Relaxed point defects in CdSrCa2S4 (Cmmm)

Each is one defect in a periodic cell, named by the atoms that it adds and removes. Nearby atoms may have rearranged, and its site needn't be the most stable one. Unless it was free, the lattice is the bulk crystal's, which may come from another functional.

P in place of one S atom (Ca12Cd6PS23Sr6, charge +1, atomic moments summing to 1 μB), relaxed in r2SCAN:
48
Lattice="-4.023 5.7476 8.1093 -4.023 -5.7476 8.1093 8.0461 0 8.1093" pbc="T T T"
P 1.713 -0.008 2.014
Cd -0.084 -0.019 4.192
Ca -2.018 -2.869 6.08
S -1.893 0.006 6.104
S 1.892 -0.001 6.059
Ca -2.003 2.877 6.084
S -0.003 -2.809 8.104
Cd 0.021 -0.001 8.137
Sr 4.028 -0.009 8.117
S -0.002 2.801 8.114
S -3.998 2.981 8.128
Ca 2.017 -2.871 10.134
Ca -2.019 -2.782 10.106
S -1.888 -0.001 10.136
S 1.891 0.002 10.133
S 6.231 0.008 10.137
Ca 2.018 2.877 10.138
Ca -1.99 2.776 10.162
S -0.018 -2.823 12.145
S -4.011 -2.977 12.15
S 4.029 -2.954 12.159
Sr -4.028 -0.013 12.169
Cd 0.023 -0.003 12.16
Sr 4.028 -0.005 12.159
S 0.008 2.797 12.17
S -4.017 2.94 12.172
S 4.035 2.951 12.166
Sr 0.044 5.728 12.194
Ca -2.005 -2.869 14.191
Ca 2.007 -2.85 14.174
S -6.158 0.001 14.218
S -1.872 0 14.178
S 1.888 0.009 14.179
Ca -1.995 2.869 14.2
Ca 2.018 2.873 14.192
Cd 3.943 -5.702 16.095
S 4.012 -2.927 16.203
S 0.004 -2.806 16.214
Sr -3.958 -0.005 16.168
Cd 0.004 -0.002 16.207
Sr 4.003 0.013 16.213
S 0.011 2.796 16.22
Ca 2.007 -2.854 18.236
S -1.906 0.002 18.242
S 1.882 0.006 18.246
Ca 2.01 2.87 18.249
Cd 0.007 0.002 20.235
S -1.892 0.011 22.284

P in place of one S atom (Ca12Cd6PS23Sr6, charge +3), loosely relaxed in r2SCAN:
48
Lattice="-4.023 5.7476 8.1093 -4.023 -5.7476 8.1093 8.0461 0 8.1093" pbc="T T T"
P 1.228 -0.807 3.896
Cd -0.762 0.609 3.999
S 1.901 -0.211 5.846
Ca -2.04 -2.823 6.136
S -1.967 0.058 6.132
Ca -2.037 2.985 6.113
Sr 3.98 -0.013 8.012
S 0.055 2.788 8.047
S 0.025 -2.823 8.075
Cd -0.096 -0.032 8.144
S -3.982 -2.992 8.162
S -3.927 3.096 8.223
S 1.843 -0.033 10.025
S 6.048 0.059 10.005
Ca 2.056 -2.901 10.102
Ca -1.966 -2.705 10.114
S -1.923 0.005 10.124
Ca -1.815 2.714 10.109
Ca 2.079 2.847 10.079
S 0 -2.904 12.083
S -4.014 -2.765 12.128
Cd 0.075 -0.041 12.129
Sr 3.913 0.005 12.115
Sr -4.066 0.08 12.149
S 0.119 2.719 12.14
S 4.072 -2.935 12.163
S 4.065 2.971 12.154
S -3.806 3.059 12.199
Ca -1.97 -2.868 14.104
S -1.852 -0.063 14.105
Ca 2.022 -2.878 14.154
S 1.882 -0.02 14.174
S -6.138 0.08 14.243
Ca -1.813 2.701 14.23
Ca 2.084 2.865 14.188
Cd 3.865 -5.703 16.024
S -0.002 -2.825 16.135
Sr -3.901 -0.014 16.108
Cd 0.039 -0.029 16.168
Sr 3.954 0.054 16.218
S 0.08 2.793 16.216
S -1.841 -0.019 18.142
Ca 1.952 -2.766 18.171
S 1.881 0.08 18.245
Ca 2.001 2.943 18.222
Sr -3.811 -0.086 20.204
Cd 0.038 0.022 20.215
S -1.877 -0.003 22.236

P in place of one S atom (Ca12Cd6PS23Sr6, charge +2, atomic moments summing to 0.5 μB), loosely relaxed in r2SCAN:
48
Lattice="-4.023 5.7476 8.1093 -4.023 -5.7476 8.1093 8.0461 0 8.1093" pbc="T T T"
P 0.338 0.066 2.067
Cd 0.109 -0.214 4.593
Ca -2.005 -2.877 6.078
Ca -1.981 2.873 6.064
S -1.872 0.001 6.152
S 2.012 -0.01 6.193
S -0.016 -2.841 8.131
Sr 4.097 0.005 8.144
S -0.01 2.834 8.132
S -4.008 2.947 8.101
Cd 0.057 0.008 8.212
Ca 2.025 -2.874 10.136
Ca -2.041 -2.737 10.114
S -1.85 0.004 10.115
Ca -2.02 2.739 10.121
Ca 2.029 2.879 10.137
S 1.937 0.001 10.158
S 6.263 0.012 10.186
S -0.035 -2.847 12.113
Sr -3.959 -0.023 12.13
S -0.027 2.855 12.124
S 4.036 -2.954 12.16
S -3.995 -2.924 12.163
Cd 0.062 0.001 12.161
Sr 4.03 0.005 12.222
S -3.993 2.886 12.2
S 4.035 2.963 12.166
S -6.037 -0.001 14.107
Ca -1.988 -2.874 14.187
Ca 1.996 -2.837 14.177
S -1.811 -0.009 14.159
S 1.879 0.015 14.173
Ca -1.949 2.841 14.218
Ca 2.02 2.87 14.194
Sr -3.893 -0.005 16.111
S 4.01 -2.894 16.175
S 0.016 -2.8 16.226
Cd 0.035 -0.008 16.21
Sr 4.003 0.02 16.202
S 0.031 2.803 16.239
S -1.928 0.003 18.232
S 1.898 0.008 18.234
Ca 2.027 -2.795 18.257
Ca 2.029 2.809 18.253
Cd 0.013 0.003 20.153
Sr -3.949 0.003 20.323
S -1.876 0.012 22.263
Cd 0.13 0.079 23.842

P in place of one S atom (Ca12Cd6PS23Sr6, atomic moments summing to 0.5 μB), relaxed in r2SCAN:
48
Lattice="-4.023 5.7476 8.1093 -4.023 -5.7476 8.1093 8.0461 0 8.1093" pbc="T T T"
S 1.915 -0.038 2.055
Cd -0.002 0 4.064
Ca -2.004 -2.904 6.026
S -1.895 -0.015 6.087
S 1.89 0.001 6.082
Ca -2.008 2.867 6.083
S -0.011 -2.81 8.099
Cd -0.001 -0.018 8.099
Sr 4.03 0.015 8.113
S -0.003 2.792 8.108
S -4.022 2.949 8.109
Ca 2.006 -2.868 10.118
S -1.894 -0.028 10.11
S 1.88 0.006 10.134
S 6.179 0.023 10.133
Ca -1.999 2.861 10.131
Ca 2.003 2.879 10.133
Ca -2.008 -2.925 10.165
S 4.012 -2.936 12.124
Sr -4.012 -0.013 12.149
S -4.009 2.939 12.141
S -4.026 -2.959 12.184
S -0.011 -2.802 12.154
Cd -0.006 0.006 12.151
Sr 4.024 0.003 12.159
S 0.001 2.803 12.164
S 3.997 2.955 12.182
Ca 1.974 -2.814 14.143
Ca -2.022 -2.872 14.193
S -6.141 -0.026 14.164
S -1.881 0.006 14.181
S 1.87 0.037 14.175
Ca -2.014 2.878 14.188
Ca 2.007 2.898 14.201
P 3.994 -2.993 16.205
S -0.02 -2.788 16.215
Cd -7.972 -0.005 16.237
Sr -4.019 -0.009 16.211
Cd -0.003 0.004 16.217
Sr 3.992 0.013 16.206
S -0.003 2.817 16.21
S -1.884 0.007 18.244
S 1.876 0.023 18.244
Ca 2.008 2.89 18.237
Ca 1.97 -2.841 18.287
Sr -4.002 0 20.286
Cd 0.007 0.024 20.268
S -1.851 0.049 22.325

P in place of one S atom (Ca24Cd12PS47Sr12, charge -1), relaxed in r2SCAN:
96
Lattice="8.0461 -11.4953 0 8.0461 11.4953 0 8.0461 0 12.164" pbc="T T T"
Cd 12.062 -5.751 0
Sr 8.038 -5.73 0.002
S 8.038 -2.797 0.001
Sr 3.988 0 0.007
Cd 8.036 0 0.006
S 8.038 2.797 0.001
Sr 8.038 5.729 0.002
Cd 12.062 5.751 0
Cd 0.116 0 0.106
Ca 10.033 -8.628 2.027
S 5.892 -5.74 2.028
S 10.184 -5.728 2.028
Ca 6.012 -2.866 2.027
Ca 10.054 -2.866 2.028
Ca 14.085 -2.862 2.028
P 1.85 0 2.028
S 6.162 0 2.028
S 9.92 0 2.029
S 14.128 0 2.029
Ca 6.012 2.866 2.027
Ca 10.054 2.866 2.028
Ca 14.085 2.862 2.028
S 5.892 5.74 2.028
S 10.184 5.728 2.028
Ca 10.032 8.628 2.027
Sr 3.989 0 4.049
Cd 16.209 0.002 3.95
S 12.067 -8.54 4.069
Cd 12.062 -5.751 4.056
Sr 8.038 -5.729 4.054
S 12.057 -2.943 4.058
S 16.069 -2.874 4.076
S 8.038 -2.797 4.054
Cd 8.035 0 4.05
Sr 12.068 0 4.059
S 8.038 2.797 4.054
S 12.057 2.943 4.058
S 16.069 2.873 4.076
Sr 8.038 5.729 4.054
Cd 12.062 5.751 4.056
S 12.067 8.54 4.069
S 14.248 0 6.05
Ca 14.07 -8.624 6.082
S 13.943 -5.753 6.09
S 10.181 -5.741 6.089
Ca 10.053 -2.869 6.084
Ca 14.082 -2.874 6.073
Ca 18.09 -2.868 6.082
S 6.167 0 6.089
S 9.921 0 6.076
S 17.999 0 6.147
Ca 10.053 2.869 6.084
Ca 14.082 2.874 6.074
Ca 18.09 2.868 6.082
S 10.181 5.741 6.089
S 13.943 5.752 6.09
Ca 14.07 8.623 6.082
S 12.067 -8.559 8.116
Cd 12.064 -5.748 8.11
Sr 16.085 -5.748 8.11
S 12.066 -2.937 8.104
S 8.037 -2.818 8.101
S 16.084 -2.818 8.118
Cd 8.048 0 8.124
Sr 12.094 0 8.084
Cd 16.094 0 8.096
Sr 20.14 0 8.137
S 8.038 2.818 8.101
S 16.084 2.819 8.118
S 12.066 2.937 8.104
Cd 12.064 5.748 8.11
Sr 16.085 5.748 8.11
S 12.067 8.558 8.115
Ca 14.083 -8.621 10.146
S 13.943 -5.743 10.131
S 18.228 -5.742 10.132
Ca 10.043 -2.868 10.136
Ca 14.07 -2.872 10.136
Ca 18.1 -2.869 10.135
S 9.952 0 10.073
S 14.213 0 10.131
S 17.968 0 10.144
Ca 10.043 2.868 10.136
Ca 14.07 2.872 10.136
Ca 18.1 2.869 10.135
S 13.943 5.743 10.131
S 18.228 5.741 10.132
Ca 14.083 8.621 10.146
S 22.294 0 10.17
S 16.069 -8.622 12.143
S 12.067 -2.956 12.15
S 12.067 2.955 12.15
S 16.069 8.622 12.143
S 20.104 -2.944 12.162
Sr 20.115 0 12.162
S 20.103 2.944 12.162
